Relaxed point defects in CuTiPS5 (P-1)

Each is one defect in a periodic cell, named by the atoms that it adds and removes. Nearby atoms may have rearranged, and its site needn't be the most stable one. Unless it was free, the lattice is the bulk crystal's, which may come from another functional.

One Cu vacancy (Cu23P24S120Ti24, charge -1), relaxed in r2SCAN+rVV10:
191
Lattice="-15.4913 -6.6953 -0.0402 -10.7861 13.3439 0.069 -1.5782 -9.6968 -14.3574" pbc="T T T"
Ti -18.155 -13.084 -14.37
Ti -14.413 -13.058 -14.371
Ti -11.231 -13.071 -14.376
Ti -5.847 -6.364 -14.339
S -20.05 -8.566 -13.279
S -16.331 -8.581 -13.258
S -13.091 -8.558 -13.279
S -9.37 -8.572 -13.256
S -6.127 -8.551 -13.269
S -2.419 -8.574 -13.287
S -25.435 -1.905 -13.286
S -21.723 -1.911 -13.213
S -18.48 -1.885 -13.243
S -14.759 -1.9 -13.219
S -11.52 -1.876 -13.242
S -7.799 -1.893 -13.216
S -12.807 -12.071 -12.972
S -18.193 -5.393 -12.936
S -11.234 -5.384 -12.937
S -4.265 -5.381 -12.935
S -16.622 1.29 -12.903
S -9.663 1.297 -12.898
S -16.281 -12.547 -12.734
S -21.674 -5.826 -12.679
S -14.715 -5.82 -12.679
S -7.755 -5.811 -12.679
S -20.106 0.853 -12.645
S -13.143 0.863 -12.643
Cu -18.193 -7.56 -12.312
Cu -11.235 -7.552 -12.313
Cu -4.261 -7.546 -12.305
Cu -23.601 -0.893 -12.279
Cu -16.623 -0.877 -12.278
Cu -9.663 -0.87 -12.274
P -16.279 -14.579 -12.183
P -21.671 -7.836 -12.171
P -14.712 -7.831 -12.168
P -7.749 -7.819 -12.167
P -20.104 -1.155 -12.134
P -13.141 -1.145 -12.135
S -14.714 -8.307 -10.262
S -7.766 -8.293 -10.26
S -20.087 -1.626 -10.225
S -13.138 -1.616 -10.226
S -6.179 -1.614 -10.222
S -11.571 5.028 -10.22
S -18.194 -8.113 -10.141
S -11.239 -8.098 -10.14
S -4.29 -8.086 -10.132
S -23.565 -1.426 -10.104
S -16.618 -1.421 -10.105
S -9.661 -1.419 -10.102
S -14.41 -11.801 -9.612
S -19.8 -5.087 -9.622
S -16.576 -5.072 -9.624
S -12.844 -5.077 -9.618
S -9.618 -5.062 -9.622
S -5.896 -5.076 -9.604
S -2.653 -5.092 -9.583
S -21.951 1.603 -9.576
S -18.227 1.597 -9.584
S -15.001 1.618 -9.585
S -11.265 1.606 -9.582
S -8.045 1.621 -9.583
P -18.185 -6.359 -9.27
P -11.226 -6.345 -9.266
P -4.239 -6.322 -9.259
P -23.596 0.336 -9.227
P -16.611 0.333 -9.23
P -9.654 0.335 -9.226
Cu -21.67 -6.351 -9.078
Cu -14.71 -6.347 -9.078
Cu -7.753 -6.337 -9.068
Cu -20.097 0.333 -9.038
Cu -13.136 0.342 -9.04
S -16.275 -9.892 -7.601
S -21.669 -3.189 -7.559
S -14.715 -3.185 -7.558
S -7.762 -3.17 -7.551
S -20.087 3.497 -7.518
S -13.136 3.502 -7.521
S -12.795 -9.812 -7.182
S -18.179 -6.604 -7.222
S -11.224 -6.592 -7.22
Ti -20.092 -4.878 -7.191
Ti -16.291 -4.869 -7.183
Ti -13.131 -4.871 -7.186
Ti -9.325 -4.856 -7.18
Ti -6.166 -4.864 -7.192
Ti -2.361 -4.882 -7.184
S -18.204 -3.142 -7.152
S -23.536 0.069 -7.176
S -16.597 0.083 -7.185
S -9.644 0.088 -7.18
Ti -25.489 1.761 -7.153
Ti -21.684 1.807 -7.154
Ti -18.525 1.807 -7.153
Ti -11.56 1.818 -7.155
S -11.252 -3.134 -7.148
S -4.297 -3.124 -7.147
Ti -14.715 1.822 -7.146
Ti -7.76 1.825 -7.144
S -16.625 3.541 -7.109
S -9.669 3.549 -7.111
S -15.07 6.758 -7.139
S -14.713 -6.555 -6.815
S -7.767 -6.546 -6.805
S -20.083 0.121 -6.774
S -13.136 0.132 -6.778
S -6.179 0.135 -6.775
S -11.575 6.847 -6.747
Cu -14.714 -3.392 -5.296
Cu -7.755 -3.383 -5.29
Cu -0.787 -3.379 -5.293
Cu -20.098 3.283 -5.258
Cu -13.139 3.291 -5.259
Cu -6.181 3.296 -5.256
P -18.197 -3.391 -5.104
P -11.238 -3.382 -5.1
P -4.277 -3.374 -5.104
P -23.584 3.283 -5.07
P -16.622 3.29 -5.064
P -9.665 3.298 -5.065
S -19.806 -4.677 -4.752
S -16.581 -4.662 -4.755
S -12.848 -4.668 -4.749
S -9.624 -4.651 -4.748
S -5.89 -4.656 -4.744
S -25.188 2.007 -4.704
S -21.963 2.018 -4.714
S -18.23 2.007 -4.71
S -15.005 2.022 -4.713
S -11.273 2.013 -4.713
S -8.049 2.028 -4.714
S -13.452 8.709 -4.674
S -18.186 -1.642 -4.225
S -11.231 -1.631 -4.223
S -4.271 -1.619 -4.223
S -23.57 5.039 -4.189
S -16.612 5.042 -4.185
S -9.657 5.049 -4.188
S -16.275 -8.117 -4.143
S -21.669 -1.445 -4.105
S -14.711 -1.435 -4.114
S -7.753 -1.429 -4.098
S -20.094 5.238 -4.065
S -13.133 5.247 -4.068
P -14.71 -1.917 -2.203
P -7.754 -1.906 -2.19
P -20.101 4.76 -2.159
P -13.14 4.767 -2.162
P -6.175 4.772 -2.156
Cu -18.184 -2.196 -2.051
Cu -4.267 -2.173 -2.052
P -11.571 11.447 -2.129
Cu -11.229 -2.186 -2.049
Cu -23.577 4.486 -2.018
Cu -16.617 4.491 -2.013
Cu -9.657 4.499 -2.015
S -14.707 -3.926 -1.709
S -7.742 -3.915 -1.685
S -20.097 2.75 -1.652
S -13.139 2.756 -1.652
S -6.18 2.763 -1.651
S -11.567 9.437 -1.615
S -18.191 -4.364 -1.432
S -11.225 -4.354 -1.434
S -23.579 2.318 -1.395
S -16.62 2.322 -1.393
S -9.661 2.331 -1.393
S -15.052 9.004 -1.358
S -20.047 -1.17 -1.113
S -16.325 -1.189 -1.093
S -13.097 -1.165 -1.116
S -9.374 -1.177 -1.082
S -6.131 -1.152 -1.108
S -2.407 -1.17 -1.089
S -25.444 5.504 -1.079
S -18.482 5.511 -1.071
S -11.522 5.518 -1.073
S -7.799 5.505 -1.051
S -21.721 5.49 -1.049
S -14.76 5.496 -1.05
Ti -21.991 3.3 0.013
Ti -18.207 3.323 0.014
Ti -15.027 3.303 0.015
Ti -11.246 3.329 0.014
Ti -8.063 3.312 0.015
Ti -16.642 10.005 0.049
Ti -13.46 9.988 0.045
Ti -9.677 10.016 0.049
